Relaxed structures from a DFT study of these cases:
- Ag (Fm-3m)
- pseudomorphic Ag on bare WC(0001), ending in W

They can include metastable forms and reference structures, such as a clean host or a free molecule. Learned potentials proposed many of the starting structures, and made any amorphous part.

A clean slab (C3W4), relaxed in r2SCAN+rVV10 with the first 3 atoms held:
7
Lattice="2.5176 1.4536 0 -2.5176 1.4536 0 0 0 30.5" pbc="T T F"
W 0 0 2
C -0.839 1.454 3.416
W 0 0 4.833
C -0.839 1.454 6.253
W 0 0 7.67
C -0.839 1.454 9.104
W 0 0 10.46

Whole layers (AgC3W4), relaxed in r2SCAN+rVV10 with the first 3 atoms held:
8
Lattice="2.5176 1.4536 0 -2.5176 1.4536 0 0 0 30.5" pbc="T T F"
W 0 0 2
C -0.839 1.454 3.416
W 0 0 4.833
C -0.839 1.454 6.25
W 0 0 7.669
C -0.839 1.454 9.1
W 0 0 10.472
Ag 0.839 1.454 12.901

Whole layers (AgC3W4), relaxed in r2SCAN+rVV10 with the first 3 atoms held:
8
Lattice="2.5176 1.4536 0 -2.5176 1.4536 0 0 0 30.5" pbc="T T F"
W 0 0 2
C -0.839 1.454 3.416
W 0 0 4.833
C -0.839 1.454 6.25
W -2.517 1.454 7.669
C -0.838 1.454 9.099
W -2.516 1.454 10.47
Ag -0.834 1.454 12.833

A clean slab (C3W4), relaxed in PBEsol with the first 3 atoms held:
7
Lattice="2.5176 1.4536 0 -2.5176 1.4536 0 0 0 30.5" pbc="T T F"
W 0 0 2
C -0.839 1.454 3.416
W 0 0 4.833
C -0.839 1.454 6.248
W 0 0 7.661
C -0.839 1.454 9.091
W 0 0 10.438

Whole layers (AgC3W4), relaxed in PBEsol with the first 3 atoms held:
8
Lattice="2.5176 1.4536 0 -2.5176 1.4536 0 0 0 30.5" pbc="T T F"
W 0 0 2
C -0.839 1.454 3.416
W 0 0 4.833
C -0.839 1.454 6.244
W 0 0 7.659
C -0.839 1.454 9.085
W 0 0 10.451
Ag -0.839 1.454 12.775

A clean slab (C3W4), relaxed in rev-vdW-DF2 with the first 3 atoms held:
7
Lattice="2.5176 1.4536 0 -2.5176 1.4536 0 0 0 30.5" pbc="T T F"
W 0 0 2
C -0.839 1.454 3.416
W 0 0 4.833
C -0.839 1.454 6.26
W 0 0 7.683
C -0.839 1.454 9.123
W 0 0 10.483

Whole layers (AgC3W4), relaxed in rev-vdW-DF2 with the first 3 atoms held:
8
Lattice="2.5176 1.4536 0 -2.5176 1.4536 0 0 0 30.5" pbc="T T F"
W 0 0 2
C -0.839 1.454 3.416
W 0 0 4.833
C -0.839 1.454 6.256
W 0 0 7.682
C -0.839 1.453 9.117
W 2.517 1.453 10.496
Ag -0.84 1.453 12.869

A clean slab (C3W4), relaxed in RPBE with the first 3 atoms held:
7
Lattice="2.5176 1.4536 0 -2.5176 1.4536 0 0 0 30.5" pbc="T T F"
W 0 0 2
C -0.839 1.454 3.416
W 0 0 4.833
C -0.839 1.454 6.272
W 0 0 7.705
C -0.839 1.454 9.156
W 0 0 10.525

Whole layers (AgC3W4), relaxed in RPBE with the first 3 atoms held:
8
Lattice="2.5176 1.4536 0 -2.5176 1.4536 0 0 0 30.5" pbc="T T F"
W 0 0 2
C -0.839 1.454 3.416
W 0 0 4.833
C -0.839 1.454 6.269
W 0 0 7.703
C -0.839 1.453 9.152
W 0 0 10.538
Ag -0.839 1.454 12.993

Whole layers (Ag2C3W4), relaxed in r2SCAN+rVV10 with the first 3 atoms held:
9
Lattice="2.5176 1.4536 0 -2.5176 1.4536 0 0 0 30.5" pbc="T T F"
W 0 0 2
C -0.839 1.454 3.416
W 0 0 4.833
C -0.839 1.453 6.256
W 2.517 1.453 7.668
C -0.84 1.453 9.105
W -0.001 2.906 10.464
Ag -0.84 1.452 12.806
Ag -0.001 2.905 15.118

Whole layers (Ag2C3W4), relaxed in r2SCAN+rVV10 with the first 3 atoms held:
9
Lattice="2.5176 1.4536 0 -2.5176 1.4536 0 0 0 30.5" pbc="T T F"
W 0 0 2
C -0.839 1.454 3.416
W 0 0 4.833
C -0.839 1.454 6.256
W 0 0 7.667
C -0.839 1.454 9.104
W 0 0 10.463
Ag -0.839 1.454 12.8
Ag 0.841 1.454 15.099

Whole layers (Ag2C3W4), relaxed in r2SCAN+rVV10 with the first 3 atoms held:
9
Lattice="2.5176 1.4536 0 -2.5176 1.4536 0 0 0 30.5" pbc="T T F"
W 0 0 2
C -0.839 1.454 3.416
W 0 0 4.833
C -0.839 1.454 6.253
W 0 0 7.668
C -0.839 1.454 9.102
W 0 0 10.468
Ag 0.841 1.454 12.879
Ag 0.002 0.001 15.201

Whole layers (Ag2C3W4), relaxed in r2SCAN+rVV10 with the first 3 atoms held:
9
Lattice="2.5176 1.4536 0 -2.5176 1.4536 0 0 0 30.5" pbc="T T F"
W 0 0 2
C -0.839 1.454 3.416
W 0 0 4.833
C -0.839 1.454 6.253
W 0 0 7.668
C -0.839 1.454 9.102
W -2.517 1.454 10.468
Ag 0.839 1.454 12.873
Ag -0.84 1.454 15.18

Whole layers (Ag2C3W4), relaxed in PBEsol with the first 3 atoms held:
9
Lattice="2.5176 1.4536 0 -2.5176 1.4536 0 0 0 30.5" pbc="T T F"
W 0 0 2
C -0.839 1.454 3.416
W 0 0 4.833
C -0.839 1.454 6.25
W 0 0 7.658
C -0.84 1.454 9.089
W -0.001 0 10.445
Ag -0.84 1.454 12.751
Ag 0.838 1.454 15.025

Whole layers (Ag2C3W4), relaxed in rev-vdW-DF2 with the first 3 atoms held:
9
Lattice="2.5176 1.4536 0 -2.5176 1.4536 0 0 0 30.5" pbc="T T F"
W 0 0 2
C -0.839 1.454 3.416
W 0 0 4.833
C -0.839 1.454 6.261
W 0 0 7.681
C -0.839 1.454 9.122
W 0 0 10.491
Ag -0.839 1.454 12.839
Ag 0.839 1.454 15.178

Whole layers (Ag2C3W4), relaxed in RPBE with the first 3 atoms held:
9
Lattice="2.5176 1.4536 0 -2.5176 1.4536 0 0 0 30.5" pbc="T T F"
W 0 0 2
C -0.839 1.454 3.416
W 0 0 4.833
C -0.839 1.454 6.274
W -2.517 1.454 7.703
C -0.839 1.454 9.156
W -2.517 1.453 10.534
Ag -0.84 1.454 12.957
Ag 0.838 1.454 15.404

Whole layers (Ag3C3W4), relaxed in r2SCAN+rVV10 with the first 3 atoms held:
10
Lattice="2.5176 1.4536 0 -2.5176 1.4536 0 0 0 30.5" pbc="T T F"
W 0 0 2
C -0.839 1.454 3.416
W 0 0 4.833
C -0.839 1.454 6.256
W -2.517 1.454 7.667
C -0.838 1.454 9.104
W -2.517 1.454 10.462
Ag -0.838 1.454 12.799
Ag 0.839 1.453 15.118
Ag -0.84 1.453 17.446

Whole layers (Ag3C3W4), relaxed in r2SCAN+rVV10 with the first 3 atoms held:
10
Lattice="2.5176 1.4536 0 -2.5176 1.4536 0 0 0 30.5" pbc="T T F"
W 0 0 2
C -0.839 1.454 3.416
W 0 0 4.833
C -0.839 1.454 6.256
W -2.517 1.454 7.667
C -0.838 1.454 9.104
W -2.516 1.454 10.462
Ag -0.833 1.454 12.799
Ag 0.852 1.454 15.114
Ag -2.502 1.455 17.434

Whole layers (Ag3C3W4), relaxed in r2SCAN+rVV10 with the first 3 atoms held:
10
Lattice="2.5176 1.4536 0 -2.5176 1.4536 0 0 0 30.5" pbc="T T F"
W 0 0 2
C -0.839 1.454 3.416
W 0 0 4.833
C -0.839 1.453 6.256
W 0 2.906 7.667
C -0.84 1.452 9.105
W 0 2.905 10.461
Ag -0.84 1.448 12.802
Ag -0.002 2.894 15.127
Ag -0.842 1.436 17.45

Whole layers (Ag3C3W4), relaxed in r2SCAN+rVV10 with the first 3 atoms held:
10
Lattice="2.5176 1.4536 0 -2.5176 1.4536 0 0 0 30.5" pbc="T T F"
W 0 0 2
C -0.839 1.454 3.416
W 0 0 4.833
C -0.839 1.454 6.256
W 0 0 7.667
C -0.839 1.454 9.105
W 0 0 10.461
Ag -0.84 1.454 12.803
Ag 2.516 1.454 15.124
Ag 0.837 1.454 17.441

Whole layers (Ag3C3W4), relaxed in r2SCAN+rVV10 with the first 3 atoms held:
10
Lattice="2.5176 1.4536 0 -2.5176 1.4536 0 0 0 30.5" pbc="T T F"
W 0 0 2
C -0.839 1.454 3.416
W 0 0 4.833
C -0.839 1.454 6.255
W 0.001 0.001 7.668
C -0.838 1.455 9.104
W 0.001 0.001 10.465
Ag 0.844 1.46 12.875
Ag -0.832 1.464 15.187
Ag 0.848 1.466 17.508

Whole layers (Ag3C3W4), relaxed in r2SCAN+rVV10 with the first 3 atoms held:
10
Lattice="2.5176 1.4536 0 -2.5176 1.4536 0 0 0 30.5" pbc="T T F"
W 0 0 2
C -0.839 1.454 3.416
W 0 0 4.833
C -0.839 1.454 6.254
W 0 0 7.668
C -0.839 1.454 9.103
W -2.517 1.454 10.465
Ag 0.843 1.454 12.874
Ag -0.833 1.454 15.18
Ag -2.51 1.454 17.495

Whole layers (Ag3C3W4), relaxed in r2SCAN+rVV10 with the first 3 atoms held:
10
Lattice="2.5176 1.4536 0 -2.5176 1.4536 0 0 0 30.5" pbc="T T F"
W 0 0 2
C -0.839 1.454 3.416
W 0 0 4.833
C -0.839 1.454 6.255
W 0.001 0 7.669
C -0.838 1.454 9.105
W 0.001 0.001 10.466
Ag 0.844 1.459 12.882
Ag 0.004 0.008 15.202
Ag 0.843 1.463 17.519

Whole layers (Ag3C3W4), relaxed in r2SCAN+rVV10 with the first 3 atoms held:
10
Lattice="2.5176 1.4536 0 -2.5176 1.4536 0 0 0 30.5" pbc="T T F"
W 0 0 2
C -0.839 1.454 3.416
W 0 0 4.833
C -0.839 1.454 6.254
W 0 0 7.668
C -0.839 1.454 9.103
W 0 0 10.464
Ag 0.84 1.454 12.878
Ag -2.516 1.454 15.191
Ag -0.837 1.454 17.5

Whole layers (Ag3C3W4), relaxed in PBEsol with the first 3 atoms held:
10
Lattice="2.5176 1.4536 0 -2.5176 1.4536 0 0 0 30.5" pbc="T T F"
W 0 0 2
C -0.839 1.454 3.416
W 0 0 4.833
C -0.84 1.453 6.249
W 2.517 1.453 7.659
C -0.84 1.453 9.09
W 2.516 1.453 10.444
Ag -0.842 1.453 12.754
Ag 0.834 1.452 15.052
Ag 2.511 1.452 17.342

Whole layers (Ag3C3W4), relaxed in rev-vdW-DF2 with the first 3 atoms held:
10
Lattice="2.5176 1.4536 0 -2.5176 1.4536 0 0 0 30.5" pbc="T T F"
W 0 0 2
C -0.839 1.454 3.416
W 0 0 4.833
C -0.839 1.454 6.262
W 0.001 0 7.681
C -0.838 1.454 9.123
W -2.516 1.454 10.489
Ag -0.837 1.454 12.837
Ag 0.841 1.454 15.183
Ag -2.516 1.454 17.538

Whole layers (Ag3C3W4), relaxed in RPBE with the first 3 atoms held:
10
Lattice="2.5176 1.4536 0 -2.5176 1.4536 0 0 0 30.5" pbc="T T F"
W 0 0 2
C -0.839 1.454 3.416
W 0 0 4.833
C -0.839 1.454 6.275
W 0 0 7.703
C -0.84 1.454 9.158
W 2.517 1.454 10.531
Ag -0.84 1.454 12.944
Ag 0.84 1.454 15.381
Ag -2.516 1.454 17.841
